Relaxed crystal structures

CdNpF6 (Fm-3m), relaxed in r2SCAN:
{"group": "Fm-3m", "cell": {"a": 8.775}, "sites": [["Cd", "4a", 0, 0, 0], ["Np", "4b", 0.5, 0.5, 0.5], ["F", "24e", 0.2528, 0, 0]]}

RbCdZrF7 (Cmcm), relaxed in r2SCAN:
{"group": "Cmcm", "cell": {"a": 6.824, "b": 11.093, "c": 8.524}, "sites": [["Rb", "4b", 0, 0.5, 0], ["Zr", "4c", 0, 0.1937, 0.25], ["Cd", "4c", 0, 0.8081, 0.25], ["F", "4c", 0, 0.0099, 0.25], ["F", "8g", 0.2954, 0.1418, 0.25], ["F", "8g", 0.1775, 0.3495, 0.25], ["F", "8f", 0, 0.2047, 0.0132]]}

Cs2CdF4 (I4/mmm), relaxed in r2SCAN:
{"group": "I4/mmm", "cell": {"a": 4.483, "c": 14.715}, "sites": [["Cs", "4e", 0, 0, 0.3531], ["Cd", "2a", 0, 0, 0], ["F", "4c", 0, 0.5, 0], ["F", "4e", 0, 0, 0.1503]]}

Cs3Tl2Cd2F13 (I4/mmm), relaxed in r2SCAN:
{"group": "I4/mmm", "cell": {"a": 4.435, "c": 34.147}, "sites": [["Cs", "2b", 0.5, 0.5, 0], ["Cs", "4e", 0.5, 0.5, 0.1294], ["Cd", "4e", 0, 0, 0.0662], ["Tl", "4e", 0, 0, 0.1999], ["F", "2a", 0, 0, 0], ["F", "8g", 0, 0.5, 0.0651], ["F", "4e", 0, 0, 0.1341], ["F", "8g", 0, 0.5, 0.1867], ["F", "4e", 0, 0, 0.2591]]}

Cs3Cd2As2F13 (C2/m), relaxed in r2SCAN:
{"group": "C2/m", "cell": {"a": 6.368, "b": 6.482, "c": 17.254, "beta": 98.28}, "sites": [["Cs", "2b", 0, 0.5, 0], ["Cs", "4i", 0.6021, 0, 0.255], ["Cd", "4i", 0.0509, 0, 0.1301], ["As", "4i", 0.1649, 0, 0.4018], ["F", "2a", 0, 0, 0], ["F", "8j", 0.3008, 0.2495, 0.1292], ["F", "4i", 0.096, 0, 0.2594], ["F", "8j", 0.3411, 0.1953, 0.3818], ["F", "4i", 0.2659, 0, 0.5019]]}

Rb3Cd2As2F13 (C2/m), relaxed in r2SCAN:
{"group": "C2/m", "cell": {"a": 6.305, "b": 6.34, "c": 16.932, "beta": 94.93}, "sites": [["Rb", "2b", 0, 0.5, 0], ["Rb", "4i", 0.5713, 0, 0.2498], ["Cd", "4i", 0.0312, 0, 0.1304], ["As", "4i", 0.1307, 0, 0.3964], ["F", "2a", 0, 0, 0], ["F", "8j", 0.2819, 0.2479, 0.1282], ["F", "4i", 0.0376, 0, 0.2603], ["F", "8j", 0.2997, 0.2005, 0.3655], ["F", "4i", 0.2638, 0, 0.4923]]}
